Relaxed structures from a DFT study of a vacancy of Ga next to interstitial F in GaN (P63mc)

They can include metastable forms and reference structures, such as a clean host or a free molecule. Learned potentials proposed many of the starting structures, and made any amorphous part.

A periodic cell (FGa149N150, charge -1, net moment 1 μB), relaxed in HSE06:
300
Lattice="15.9242 0 0 -7.9621 13.7908 0 0 0 15.534" pbc="T T T"
Ga -0.005 1.837 0.001
Ga 3.18 1.845 0.004
Ga 9.556 1.846 0.003
Ga 12.737 1.837 0.001
Ga -1.594 4.587 0.001
Ga 1.605 4.577 0.002
Ga 4.782 4.592 -0.001
Ga 7.964 4.596 -0.001
Ga 11.144 4.592 0.004
Ga -3.174 7.319 0.032
Ga 0.035 7.255 0.023
Ga 3.197 7.349 0
Ga 6.375 7.354 0
Ga 9.56 7.36 0.001
Ga 1.637 10.148 0.021
Ga 4.779 10.114 -0.001
Ga 7.95 10.118 0.003
Ga -4.818 10.163 0.032
Ga -6.372 12.881 0.001
Ga 3.173 12.876 -0.001
Ga 6.364 12.872 0.001
N -0.006 1.841 1.954
N 3.176 1.846 1.958
N 6.367 1.842 1.95
N 9.557 1.845 1.957
N 12.738 1.84 1.954
N -1.594 4.599 1.954
N 1.592 4.597 1.955
N 4.776 4.598 1.953
N 7.962 4.599 1.954
N 11.146 4.597 1.957
N -3.188 7.348 1.964
N 0.005 7.347 1.951
N 3.185 7.354 1.952
N 6.369 7.356 1.953
N 9.554 7.357 1.955
N -4.795 10.12 1.965
N 1.589 10.112 1.952
N 4.772 10.112 1.952
N 7.953 10.115 1.955
N -6.377 12.875 1.956
N -3.199 12.886 1.958
N 0 12.881 1.955
N 3.18 12.871 1.953
N 6.364 12.872 1.954
N -1.612 10.115 2.232
Ga 1.59 0.921 2.59
Ga 4.775 0.917 2.584
Ga 7.958 0.914 2.582
Ga 11.142 0.919 2.588
Ga 14.328 0.92 2.589
Ga -0.002 3.679 2.589
Ga 3.185 3.678 2.592
Ga 6.37 3.674 2.585
Ga 9.553 3.677 2.591
Ga 12.738 3.679 2.59
Ga -1.593 6.444 2.599
Ga 1.593 6.437 2.597
Ga 4.778 6.435 2.588
Ga 7.963 6.436 2.588
Ga 11.146 6.437 2.595
Ga -3.174 9.212 2.596
Ga -0.04 9.213 2.588
Ga 3.175 9.195 2.591
Ga 6.364 9.195 2.59
Ga 9.55 9.197 2.594
Ga -1.602 11.931 2.567
Ga -4.771 11.96 2.594
Ga 1.572 11.956 2.588
Ga 4.769 11.953 2.587
Ga 7.959 11.954 2.589
N 1.588 0.922 4.544
N 4.771 0.93 4.542
N 7.965 0.929 4.541
N 11.147 0.92 4.542
N 14.329 0.92 4.543
N -0.001 3.677 4.543
N 3.184 3.68 4.544
N 6.369 3.681 4.54
N 9.553 3.679 4.545
N 12.738 3.676 4.543
N 1.596 6.429 4.546
N 4.778 6.435 4.542
N 7.96 6.436 4.543
N 11.14 6.428 4.547
N 3.19 9.193 4.543
N 6.366 9.193 4.543
N 9.541 9.193 4.547
N 1.592 11.952 4.545
N 4.776 11.952 4.541
N 7.957 11.953 4.543
N -1.593 6.435 4.55
N -3.226 9.173 4.58
N 0.03 9.173 4.571
N -4.783 11.954 4.55
N -1.596 11.992 4.569
Ga -1.598 10.118 5.096
Ga -0.002 1.838 5.178
Ga 3.184 1.84 5.176
Ga 6.368 1.838 5.172
Ga 9.552 1.839 5.176
Ga 12.737 1.838 5.178
Ga -1.594 4.597 5.177
Ga 1.593 4.594 5.178
Ga 4.778 4.596 5.177
Ga 7.96 4.597 5.177
Ga 11.144 4.595 5.179
Ga -3.193 7.354 5.188
Ga 0.004 7.355 5.186
Ga 3.185 7.355 5.176
Ga 6.369 7.355 5.177
Ga 9.553 7.356 5.178
Ga -4.786 10.113 5.186
Ga 1.592 10.111 5.182
Ga 4.776 10.114 5.176
Ga 7.957 10.114 5.178
Ga -6.371 12.872 5.176
Ga -3.184 12.879 5.179
Ga -0.007 12.877 5.177
Ga 3.18 12.87 5.174
Ga 6.366 12.871 5.177
N -0.002 1.838 7.131
N 3.182 1.839 7.13
N 6.369 1.841 7.127
N 9.556 1.84 7.13
N 12.739 1.838 7.132
N -1.593 4.591 7.13
N 1.593 4.593 7.131
N 4.778 4.596 7.131
N 7.962 4.597 7.132
N 11.146 4.594 7.133
N -3.187 7.346 7.141
N 0.002 7.346 7.14
N 3.188 7.353 7.129
N 6.37 7.354 7.132
N 9.552 7.354 7.132
N -4.787 10.116 7.141
N -1.593 10.112 7.1
N 1.599 10.115 7.137
N 4.779 10.114 7.13
N 7.958 10.114 7.132
N -6.377 12.874 7.13
N -3.193 12.877 7.135
N 0.005 12.877 7.133
N 3.188 12.873 7.127
N 6.368 12.872 7.131
Ga -3.178 9.199 7.746
Ga -0.009 9.199 7.745
Ga -1.594 11.945 7.743
Ga 1.592 0.919 7.766
Ga 4.778 0.92 7.765
Ga 7.961 0.92 7.765
Ga 11.145 0.919 7.766
Ga 14.33 0.919 7.767
Ga 0 3.675 7.766
Ga 3.186 3.675 7.766
Ga 6.37 3.674 7.767
Ga 9.554 3.676 7.768
Ga 12.738 3.676 7.767
Ga -1.594 6.43 7.762
Ga 1.596 6.432 7.763
Ga 4.779 6.433 7.766
Ga 7.963 6.434 7.768
Ga 11.144 6.434 7.768
Ga 3.187 9.192 7.762
Ga 6.369 9.194 7.767
Ga 9.552 9.193 7.767
Ga -4.781 11.956 7.762
Ga 1.593 11.956 7.76
Ga 4.776 11.952 7.765
Ga 7.961 11.953 7.767
N 1.592 0.919 9.719
N 4.779 0.923 9.714
N 7.962 0.922 9.714
N 11.147 0.919 9.719
N 14.331 0.918 9.72
N 0 3.675 9.719
N 3.188 3.674 9.718
N 6.372 3.675 9.721
N 9.555 3.676 9.721
N 12.739 3.675 9.72
N -1.592 6.427 9.712
N 1.602 6.428 9.714
N 4.782 6.432 9.719
N 7.964 6.434 9.722
N 11.144 6.432 9.719
N -3.184 9.194 9.709
N 0.003 9.191 9.71
N 3.194 9.188 9.714
N 6.371 9.192 9.72
N 9.55 9.19 9.718
N -4.784 11.955 9.71
N -1.592 11.951 9.701
N 1.598 11.954 9.708
N 4.778 11.951 9.719
N 7.96 11.952 9.72
Ga 0.004 7.344 10.327
Ga -3.183 7.353 10.338
Ga -4.78 10.118 10.338
Ga -1.592 10.121 10.343
Ga 1.602 10.117 10.328
Ga -3.185 12.87 10.346
Ga -0.001 12.87 10.346
Ga 0.001 1.836 10.356
Ga 3.189 1.834 10.357
Ga 6.37 1.833 10.361
Ga 9.551 1.836 10.358
Ga 12.738 1.837 10.356
Ga -1.592 4.593 10.355
Ga 1.596 4.59 10.352
Ga 4.78 4.592 10.356
Ga 7.963 4.594 10.358
Ga 11.146 4.595 10.357
Ga 3.19 7.352 10.352
Ga 6.373 7.353 10.356
Ga 9.556 7.355 10.359
Ga 4.781 10.113 10.354
Ga 7.963 10.113 10.357
Ga -6.369 12.871 10.357
Ga 3.183 12.871 10.356
Ga 6.369 12.87 10.357
N -0.002 1.837 12.308
N 3.185 1.835 12.306
N 6.37 1.832 12.311
N 9.555 1.839 12.308
N 12.739 1.838 12.309
N -1.591 4.593 12.309
N 1.596 4.586 12.303
N 4.781 4.593 12.309
N 7.964 4.596 12.31
N 11.149 4.597 12.309
N -3.178 7.347 12.288
N 0.01 7.331 12.277
N 3.191 7.351 12.305
N 6.374 7.354 12.309
N 9.56 7.357 12.312
N -4.782 10.12 12.285
N -1.581 10.111 12.305
N 1.613 10.115 12.279
N 4.783 10.113 12.306
N 7.963 10.114 12.309
N -6.375 12.872 12.308
N -3.198 12.87 12.279
N 0.013 12.87 12.281
N 3.188 12.871 12.308
N 6.368 12.871 12.309
Ga 0.02 9.182 12.839
Ga 1.595 0.919 12.945
Ga 11.143 0.919 12.945
Ga 14.331 0.918 12.945
Ga 0.002 3.674 12.943
Ga 3.191 3.668 12.944
Ga 6.373 3.668 12.948
Ga 9.555 3.674 12.947
Ga 12.739 3.676 12.944
Ga -1.589 6.436 12.932
Ga 1.602 6.422 12.932
Ga 4.784 6.43 12.945
Ga 7.968 6.434 12.948
Ga 11.155 6.437 12.945
Ga -3.178 9.202 12.892
Ga 3.192 9.193 12.936
Ga 6.374 9.193 12.944
Ga 9.562 9.2 12.946
Ga -4.771 11.956 12.942
Ga 1.584 11.954 12.938
Ga 4.775 11.953 12.946
Ga 7.963 11.953 12.947
Ga 4.779 0.902 12.958
Ga 7.961 0.904 12.958
Ga -1.594 11.971 12.989
N -3.469 9.045 14.79
N 0.188 9.051 14.799
N -1.608 12.161 14.826
N 1.583 0.927 14.898
N 11.15 0.923 14.898
N 14.328 0.92 14.898
N 4.749 0.956 14.901
N 7.987 0.95 14.902
N 0 3.677 14.898
N 3.188 3.68 14.895
N 6.373 3.681 14.899
N 9.56 3.685 14.898
N 12.74 3.676 14.898
N -1.583 6.432 14.891
N 1.624 6.402 14.885
N 4.786 6.434 14.897
N 7.967 6.438 14.9
N 11.145 6.422 14.899
N 3.192 9.187 14.891
N 6.365 9.193 14.897
N 9.533 9.2 14.9
N -4.791 11.969 14.894
N 1.589 11.954 14.891
N 4.772 11.952 14.899
N 7.955 11.956 14.9
F -1.06 9.583 15.256
Ga 6.369 1.825 15.523
Ga -3.159 12.868 15.529
Ga -0.047 12.859 15.528

A periodic cell (FGa149N150, charge -2), relaxed in HSE06:
300
Lattice="15.9242 0 0 -7.9621 13.7908 0 0 0 15.534" pbc="T T T"
Ga -0.004 1.839 0.002
Ga 3.176 1.845 0.003
Ga 9.557 1.846 0.005
Ga 12.739 1.839 0.002
Ga -1.602 4.601 -0.001
Ga 1.599 4.583 0.001
Ga 4.782 4.589 -0.001
Ga 11.142 4.59 0.005
Ga 0.018 7.268 0.015
Ga 3.198 7.347 -0.001
Ga 6.379 7.354 -0.001
Ga 1.676 10.141 0.015
Ga 4.792 10.114 0.001
Ga 7.952 10.117 0.003
Ga -6.366 12.869 -0.001
Ga 3.176 12.877 -0.001
Ga 6.367 12.874 0.002
N 0.004 7.35 1.948
N 1.598 10.112 1.948
N -0.006 1.842 1.956
N 3.174 1.849 1.959
N 6.367 1.84 1.952
N 9.558 1.844 1.961
N 12.738 1.839 1.957
N -1.594 4.599 1.955
N 1.591 4.598 1.955
N 4.776 4.597 1.954
N 7.961 4.597 1.955
N 11.144 4.591 1.961
N -3.192 7.346 1.956
N 3.186 7.354 1.954
N 6.368 7.356 1.954
N 9.552 7.356 1.952
N -4.799 10.119 1.956
N 4.775 10.113 1.955
N 7.948 10.117 1.959
N -6.379 12.876 1.956
N -3.201 12.887 1.956
N 0.004 12.882 1.956
N 3.181 12.871 1.955
N 6.364 12.874 1.956
N -1.607 10.122 2.325
Ga 1.59 0.919 2.588
Ga 4.772 0.916 2.581
Ga 7.96 0.914 2.583
Ga 11.143 0.919 2.589
Ga 14.329 0.921 2.59
Ga -0.004 3.682 2.588
Ga 3.183 3.679 2.591
Ga 6.37 3.672 2.584
Ga 9.554 3.678 2.592
Ga 12.737 3.681 2.589
Ga 1.589 6.439 2.593
Ga 4.779 6.435 2.588
Ga 7.967 6.437 2.584
Ga 11.15 6.44 2.583
Ga -1.604 6.451 2.587
Ga -3.183 9.207 2.571
Ga -0.031 9.211 2.586
Ga 3.179 9.194 2.593
Ga 6.367 9.195 2.591
Ga 9.555 9.2 2.581
Ga -4.771 11.948 2.582
Ga -1.604 11.943 2.571
Ga 1.573 11.953 2.587
Ga 4.771 11.953 2.588
Ga 7.961 11.954 2.588
N 1.587 0.923 4.544
N 4.769 0.934 4.542
N 7.966 0.931 4.543
N 11.148 0.92 4.545
N 14.33 0.92 4.545
N -0.001 3.677 4.543
N 3.184 3.681 4.545
N 6.369 3.68 4.541
N 9.552 3.678 4.547
N 12.739 3.676 4.545
N -1.592 6.435 4.546
N 1.597 6.428 4.545
N 4.778 6.435 4.543
N 7.959 6.435 4.541
N 11.138 6.426 4.543
N 3.193 9.193 4.545
N 6.366 9.193 4.545
N 9.538 9.193 4.542
N -4.784 11.955 4.546
N 1.593 11.952 4.546
N 4.777 11.953 4.543
N 7.956 11.954 4.544
N -3.236 9.168 4.575
N 0.044 9.168 4.573
N -1.595 12.009 4.575
Ga -1.601 10.118 5.051
Ga -0.002 1.84 5.178
Ga 3.183 1.841 5.176
Ga 6.368 1.838 5.172
Ga 9.552 1.841 5.177
Ga 12.737 1.84 5.179
Ga -1.594 4.601 5.175
Ga 1.592 4.595 5.178
Ga 4.778 4.596 5.177
Ga 7.96 4.598 5.177
Ga 11.144 4.597 5.177
Ga -3.195 7.355 5.181
Ga 0.003 7.354 5.185
Ga 3.184 7.355 5.176
Ga 6.371 7.354 5.177
Ga 9.554 7.357 5.172
Ga -4.787 10.111 5.179
Ga 1.594 10.111 5.185
Ga 4.778 10.114 5.178
Ga 7.959 10.113 5.176
Ga -6.369 12.871 5.174
Ga -3.188 12.88 5.179
Ga -0.005 12.88 5.181
Ga 3.18 12.87 5.175
Ga 6.368 12.872 5.178
N -0.002 1.839 7.132
N 3.182 1.841 7.13
N 6.369 1.841 7.128
N 9.556 1.84 7.132
N 12.739 1.839 7.133
N -1.593 4.591 7.129
N 1.593 4.594 7.132
N 4.778 4.596 7.132
N 7.962 4.597 7.133
N 11.146 4.594 7.132
N -3.187 7.345 7.136
N 0.002 7.346 7.14
N 3.188 7.353 7.13
N 6.371 7.354 7.132
N 9.552 7.354 7.128
N -4.788 10.117 7.135
N -1.593 10.113 7.08
N 1.601 10.116 7.14
N 4.78 10.114 7.132
N 7.958 10.114 7.13
N -6.377 12.875 7.128
N -3.194 12.879 7.135
N 0.008 12.878 7.136
N 3.189 12.874 7.129
N 6.368 12.872 7.132
Ga -3.175 9.202 7.737
Ga -0.015 9.202 7.741
Ga -1.595 11.939 7.737
Ga 1.592 0.919 7.767
Ga 4.777 0.919 7.766
Ga 7.961 0.919 7.767
Ga 11.145 0.919 7.768
Ga 14.331 0.92 7.769
Ga -0.001 3.677 7.767
Ga 3.186 3.675 7.768
Ga 6.371 3.674 7.769
Ga 9.555 3.677 7.769
Ga 12.738 3.678 7.768
Ga -1.595 6.433 7.763
Ga 1.594 6.434 7.765
Ga 4.78 6.434 7.768
Ga 7.965 6.436 7.769
Ga 11.146 6.436 7.767
Ga 3.186 9.193 7.765
Ga 6.372 9.194 7.768
Ga 9.555 9.194 7.766
Ga -4.781 11.954 7.762
Ga 1.593 11.955 7.763
Ga 4.776 11.953 7.767
Ga 7.962 11.952 7.767
N 1.592 0.92 9.719
N 4.778 0.924 9.714
N 7.962 0.922 9.716
N 11.147 0.919 9.72
N 14.331 0.919 9.721
N 0 3.676 9.72
N 3.188 3.675 9.72
N 6.372 3.675 9.722
N 9.556 3.676 9.721
N 12.739 3.677 9.72
N -1.591 6.428 9.71
N 1.602 6.43 9.716
N 4.783 6.432 9.721
N 7.965 6.434 9.722
N 11.144 6.434 9.716
N -3.184 9.195 9.696
N 0 9.193 9.706
N 3.194 9.188 9.716
N 6.373 9.192 9.72
N 9.551 9.19 9.714
N -1.593 11.95 9.696
N -4.784 11.956 9.705
N 1.599 11.954 9.71
N 4.779 11.952 9.72
N 7.961 11.952 9.719
Ga -3.183 7.361 10.347
Ga 0.001 7.35 10.333
Ga -4.774 10.115 10.346
Ga 1.597 10.115 10.333
Ga -3.186 12.867 10.346
Ga -0.004 12.867 10.347
Ga 0.002 1.837 10.359
Ga 3.189 1.833 10.361
Ga 6.37 1.832 10.365
Ga 9.551 1.836 10.362
Ga 12.738 1.839 10.359
Ga -1.593 4.598 10.359
Ga 1.595 4.592 10.355
Ga 4.781 4.592 10.359
Ga 7.964 4.595 10.361
Ga 11.147 4.601 10.362
Ga 3.19 7.352 10.354
Ga 6.375 7.354 10.359
Ga 9.56 7.358 10.365
Ga -1.6 10.117 10.355
Ga 4.782 10.113 10.355
Ga 7.969 10.112 10.361
Ga -6.366 12.869 10.36
Ga 3.183 12.871 10.359
Ga 6.371 12.87 10.359
N -0.001 1.839 12.31
N 3.185 1.836 12.308
N 6.371 1.831 12.313
N 9.555 1.838 12.309
N 12.739 1.838 12.31
N -1.59 4.593 12.309
N 1.596 4.588 12.305
N 4.781 4.592 12.31
N 7.964 4.596 12.312
N 11.148 4.597 12.309
N -3.176 7.343 12.279
N 0.011 7.337 12.282
N 3.193 7.35 12.307
N 6.375 7.353 12.31
N 9.561 7.358 12.313
N -4.786 10.126 12.276
N -1.588 10.11 12.303
N 1.613 10.112 12.282
N 4.786 10.114 12.305
N 7.964 10.114 12.308
N -6.377 12.875 12.308
N -3.2 12.872 12.276
N 0.014 12.869 12.279
N 3.189 12.871 12.309
N 6.369 12.872 12.31
Ga 1.595 0.917 12.949
Ga 11.143 0.919 12.947
Ga 14.331 0.919 12.946
Ga -0.001 3.677 12.947
Ga 3.189 3.668 12.947
Ga 12.737 3.68 12.947
Ga -1.597 6.443 12.937
Ga 1.598 6.427 12.935
Ga 4.786 6.43 12.948
Ga 0.003 9.192 12.856
Ga 3.195 9.193 12.935
Ga 6.38 9.194 12.947
Ga -4.77 11.948 12.945
Ga 1.583 11.952 12.937
Ga 4.777 11.952 12.947
Ga 7.965 11.951 12.949
Ga 4.779 0.896 12.963
Ga 7.961 0.898 12.962
Ga 6.375 3.666 12.952
Ga 9.558 3.675 12.95
Ga 7.974 6.437 12.952
Ga 11.164 6.447 12.962
Ga -3.194 9.196 12.99
Ga 9.575 9.203 12.963
Ga -1.599 11.958 12.99
N -3.413 9.075 14.814
N 0.229 9.061 14.809
N -1.604 12.209 14.814
N 1.58 0.926 14.901
N 11.152 0.922 14.9
N 14.329 0.921 14.899
N 4.743 0.96 14.904
N 7.993 0.953 14.905
N -0.003 3.678 14.901
N 3.183 3.684 14.898
N 6.372 3.677 14.902
N 9.556 3.676 14.9
N 12.74 3.671 14.9
N -1.59 6.432 14.892
N 1.621 6.409 14.888
N 4.787 6.43 14.899
N 7.964 6.433 14.902
N 11.133 6.391 14.905
N 3.221 9.182 14.888
N 6.363 9.192 14.898
N 9.502 9.203 14.904
N -4.796 11.962 14.892
N 1.596 11.951 14.892
N 4.775 11.954 14.901
N 7.95 11.959 14.901
F -0.907 9.716 15.366
Ga 6.368 1.817 15.522
Ga 7.965 4.595 15.532
Ga -3.196 7.397 15.527
Ga 9.572 7.367 15.522
Ga -4.756 10.106 15.523
Ga -3.169 12.856 15.523
Ga -0.042 12.86 15.527

A periodic cell (FGa149N150, charge -1, net moment 1 μB), relaxed in DD-r2SCAN (18.4% exact exchange):
300
Lattice="15.8551 0 0 -7.9275 13.7309 0 0 0 15.4707" pbc="T T T"
Ga -0.005 1.83 0.001
Ga 3.167 1.836 0.004
Ga 9.513 1.838 0.003
Ga 12.682 1.83 0.001
Ga -1.587 4.568 0.001
Ga 1.598 4.556 0.002
Ga 7.929 4.576 -0.001
Ga 11.096 4.573 0.004
Ga 0.036 7.223 0.022
Ga -3.159 7.289 0.032
Ga 3.182 7.318 0
Ga 6.347 7.323 0
Ga 9.519 7.329 0.001
Ga -4.797 10.122 0.033
Ga 1.626 10.107 0.022
Ga 4.757 10.07 -0.001
Ga 7.915 10.075 0.002
Ga -6.345 12.827 0.001
Ga 3.159 12.822 -0.001
Ga 6.335 12.817 0.001
N -0.006 1.834 1.946
N 3.162 1.839 1.95
N 6.339 1.835 1.942
N 9.515 1.838 1.949
N 12.682 1.833 1.946
N -1.587 4.581 1.945
N 1.584 4.578 1.946
N 4.755 4.579 1.944
N 7.927 4.58 1.945
N 11.097 4.578 1.948
N 0.005 7.317 1.942
N 3.171 7.323 1.944
N 6.341 7.325 1.945
N 9.512 7.326 1.946
N 1.582 10.07 1.944
N 4.751 10.069 1.943
N 7.918 10.072 1.947
N -6.35 12.82 1.948
N -3.186 12.832 1.95
N 0 12.826 1.947
N 3.165 12.816 1.945
N 6.336 12.817 1.945
N -3.175 7.318 1.955
N -4.776 10.078 1.957
N -1.606 10.073 2.211
Ga 1.583 0.918 2.579
Ga 4.754 0.915 2.573
Ga 7.923 0.912 2.571
Ga 11.093 0.916 2.577
Ga 14.266 0.917 2.579
Ga -0.002 3.664 2.579
Ga 3.171 3.663 2.581
Ga 6.342 3.659 2.574
Ga 9.512 3.663 2.58
Ga 12.682 3.664 2.579
Ga -1.586 6.418 2.588
Ga 1.586 6.41 2.586
Ga 4.757 6.408 2.578
Ga 7.928 6.409 2.578
Ga 11.097 6.41 2.584
Ga -3.16 9.173 2.583
Ga -0.042 9.175 2.573
Ga 3.161 9.156 2.58
Ga 6.336 9.156 2.579
Ga 9.508 9.158 2.584
Ga -4.75 11.91 2.584
Ga -1.596 11.88 2.554
Ga 1.565 11.905 2.578
Ga 4.748 11.902 2.576
Ga 7.924 11.903 2.578
N 1.581 0.919 4.525
N 4.75 0.927 4.523
N 7.93 0.926 4.522
N 11.098 0.917 4.523
N 14.267 0.917 4.524
N -0.002 3.662 4.523
N 3.17 3.665 4.525
N 6.341 3.666 4.521
N 9.512 3.664 4.525
N 12.683 3.662 4.524
N -1.586 6.408 4.53
N 1.589 6.402 4.527
N 4.757 6.408 4.523
N 7.925 6.409 4.523
N 11.092 6.402 4.528
N 0.028 9.135 4.549
N 3.175 9.154 4.523
N 6.338 9.154 4.523
N 9.499 9.154 4.528
N -4.763 11.904 4.531
N -1.589 11.94 4.548
N 1.584 11.901 4.526
N 4.755 11.901 4.522
N 7.922 11.902 4.524
N -3.212 9.135 4.559
Ga -1.592 10.075 5.077
Ga -0.002 1.831 5.157
Ga 3.17 1.833 5.155
Ga 6.341 1.831 5.151
Ga 9.51 1.832 5.154
Ga 12.681 1.831 5.157
Ga -1.587 4.578 5.156
Ga 1.585 4.575 5.157
Ga 4.757 4.577 5.155
Ga 7.926 4.578 5.156
Ga 11.096 4.576 5.158
Ga -3.179 7.324 5.165
Ga 0.003 7.325 5.164
Ga 3.171 7.324 5.154
Ga 6.341 7.324 5.156
Ga 9.511 7.325 5.157
Ga -4.765 10.07 5.164
Ga 1.584 10.068 5.159
Ga 4.755 10.071 5.155
Ga 7.922 10.072 5.157
Ga -6.344 12.817 5.155
Ga -3.171 12.823 5.157
Ga -0.007 12.822 5.155
Ga 3.166 12.816 5.152
Ga 6.338 12.816 5.156
N -0.002 1.831 7.102
N 3.168 1.832 7.1
N 6.341 1.834 7.098
N 9.514 1.833 7.1
N 12.683 1.831 7.102
N -1.586 4.572 7.1
N 1.586 4.574 7.101
N 4.757 4.577 7.101
N 7.927 4.578 7.102
N 11.097 4.575 7.103
N -3.173 7.315 7.111
N 0.002 7.315 7.11
N 3.174 7.322 7.099
N 6.342 7.323 7.102
N 9.511 7.323 7.102
N -4.766 10.073 7.11
N -1.586 10.069 7.071
N 1.592 10.072 7.107
N 4.758 10.071 7.1
N 7.923 10.071 7.102
N -6.349 12.819 7.1
N -3.179 12.822 7.105
N 0.005 12.822 7.103
N 3.174 12.819 7.098
N 6.34 12.817 7.101
Ga 1.585 0.916 7.734
Ga 4.757 0.917 7.733
Ga 7.926 0.917 7.733
Ga 11.096 0.916 7.734
Ga 14.268 0.916 7.735
Ga -0.001 3.66 7.734
Ga 3.172 3.659 7.734
Ga 6.342 3.659 7.736
Ga 9.512 3.661 7.736
Ga 12.683 3.661 7.735
Ga -1.587 6.403 7.73
Ga 1.589 6.405 7.73
Ga 4.758 6.406 7.734
Ga 7.928 6.407 7.736
Ga 11.096 6.407 7.736
Ga -3.165 9.16 7.714
Ga -0.009 9.16 7.713
Ga 3.173 9.153 7.73
Ga 6.341 9.155 7.735
Ga 9.51 9.154 7.735
Ga -4.76 11.905 7.73
Ga -1.587 11.895 7.711
Ga 1.586 11.905 7.727
Ga 4.755 11.901 7.734
Ga 7.926 11.902 7.735
N 1.585 0.916 9.679
N 4.758 0.919 9.674
N 7.927 0.919 9.674
N 11.098 0.916 9.679
N 14.269 0.915 9.68
N 0 3.66 9.679
N 3.174 3.659 9.678
N 6.344 3.66 9.681
N 9.513 3.661 9.68
N 12.684 3.66 9.68
N -1.586 6.399 9.671
N 1.595 6.4 9.673
N 4.761 6.405 9.679
N 7.929 6.407 9.682
N 11.095 6.405 9.679
N 3.18 9.149 9.673
N -3.17 9.155 9.669
N 0.002 9.152 9.669
N 6.344 9.153 9.68
N 9.508 9.151 9.678
N -4.763 11.904 9.67
N -1.586 11.9 9.661
N 1.591 11.903 9.668
N 4.757 11.9 9.679
N 7.926 11.901 9.68
Ga 0.001 1.829 10.314
Ga 3.175 1.826 10.315
Ga 6.342 1.826 10.319
Ga 9.509 1.828 10.316
Ga 12.682 1.83 10.314
Ga -1.585 4.574 10.313
Ga 1.589 4.571 10.309
Ga 4.759 4.573 10.314
Ga 7.928 4.575 10.316
Ga 11.097 4.576 10.315
Ga -3.17 7.322 10.296
Ga 0.004 7.313 10.284
Ga 3.176 7.321 10.309
Ga 6.345 7.322 10.314
Ga 9.514 7.324 10.317
Ga -4.759 10.075 10.296
Ga -1.585 10.077 10.3
Ga 1.595 10.074 10.285
Ga 4.759 10.07 10.311
Ga 7.928 10.07 10.315
Ga -6.341 12.816 10.315
Ga -3.171 12.815 10.304
Ga -0.001 12.815 10.304
Ga 3.169 12.816 10.313
Ga 6.341 12.815 10.315
N -3.165 7.316 12.237
N 0.01 7.299 12.226
N -4.761 10.077 12.235
N 1.606 10.073 12.228
N -3.183 12.814 12.23
N 0.011 12.814 12.23
N -0.002 1.83 12.258
N 3.172 1.827 12.255
N 6.343 1.825 12.26
N 9.513 1.831 12.257
N 12.684 1.831 12.258
N -1.584 4.574 12.258
N 1.59 4.566 12.252
N 4.76 4.574 12.258
N 7.929 4.577 12.26
N 11.1 4.578 12.258
N 3.177 7.32 12.255
N 6.346 7.323 12.259
N 9.518 7.326 12.262
N -1.573 10.067 12.254
N 4.762 10.07 12.256
N 7.929 10.071 12.258
N -6.347 12.817 12.257
N 3.173 12.816 12.257
N 6.34 12.816 12.259
Ga 0.02 9.143 12.786
Ga -3.163 9.164 12.839
Ga 1.588 0.915 12.893
Ga 4.759 0.898 12.905
Ga 7.927 0.9 12.905
Ga 11.095 0.916 12.892
Ga 14.268 0.915 12.892
Ga 0.002 3.659 12.891
Ga 3.177 3.652 12.892
Ga 6.345 3.652 12.896
Ga 9.514 3.658 12.894
Ga 12.683 3.661 12.891
Ga -1.582 6.409 12.878
Ga 1.595 6.394 12.879
Ga 4.763 6.403 12.892
Ga 7.933 6.407 12.895
Ga 11.106 6.41 12.893
Ga 3.178 9.154 12.884
Ga 6.346 9.154 12.892
Ga 9.52 9.161 12.894
Ga -4.75 11.905 12.889
Ga -1.587 11.916 12.937
Ga 1.577 11.903 12.885
Ga 4.754 11.902 12.893
Ga 7.928 11.902 12.894
N -3.454 9.009 14.73
N 0.194 9.007 14.735
N 1.576 0.924 14.837
N 7.952 0.945 14.841
N 11.101 0.92 14.836
N 14.266 0.917 14.837
N 4.729 0.95 14.84
N 0 3.661 14.836
N 3.174 3.664 14.834
N 6.346 3.665 14.838
N 9.518 3.67 14.837
N 12.685 3.661 14.837
N -1.576 6.406 14.83
N 1.618 6.374 14.824
N 4.765 6.407 14.836
N 7.932 6.411 14.839
N 11.098 6.396 14.838
N 3.175 9.149 14.83
N 6.337 9.154 14.836
N 9.493 9.161 14.839
N -4.772 11.919 14.833
N 1.582 11.904 14.829
N 4.751 11.901 14.838
N 7.92 11.905 14.839
N -1.601 12.1 14.769
F -1.072 9.517 15.188
Ga 6.341 1.817 15.46
Ga 4.761 4.572 15.469
Ga -3.145 12.809 15.467
Ga -0.048 12.801 15.465
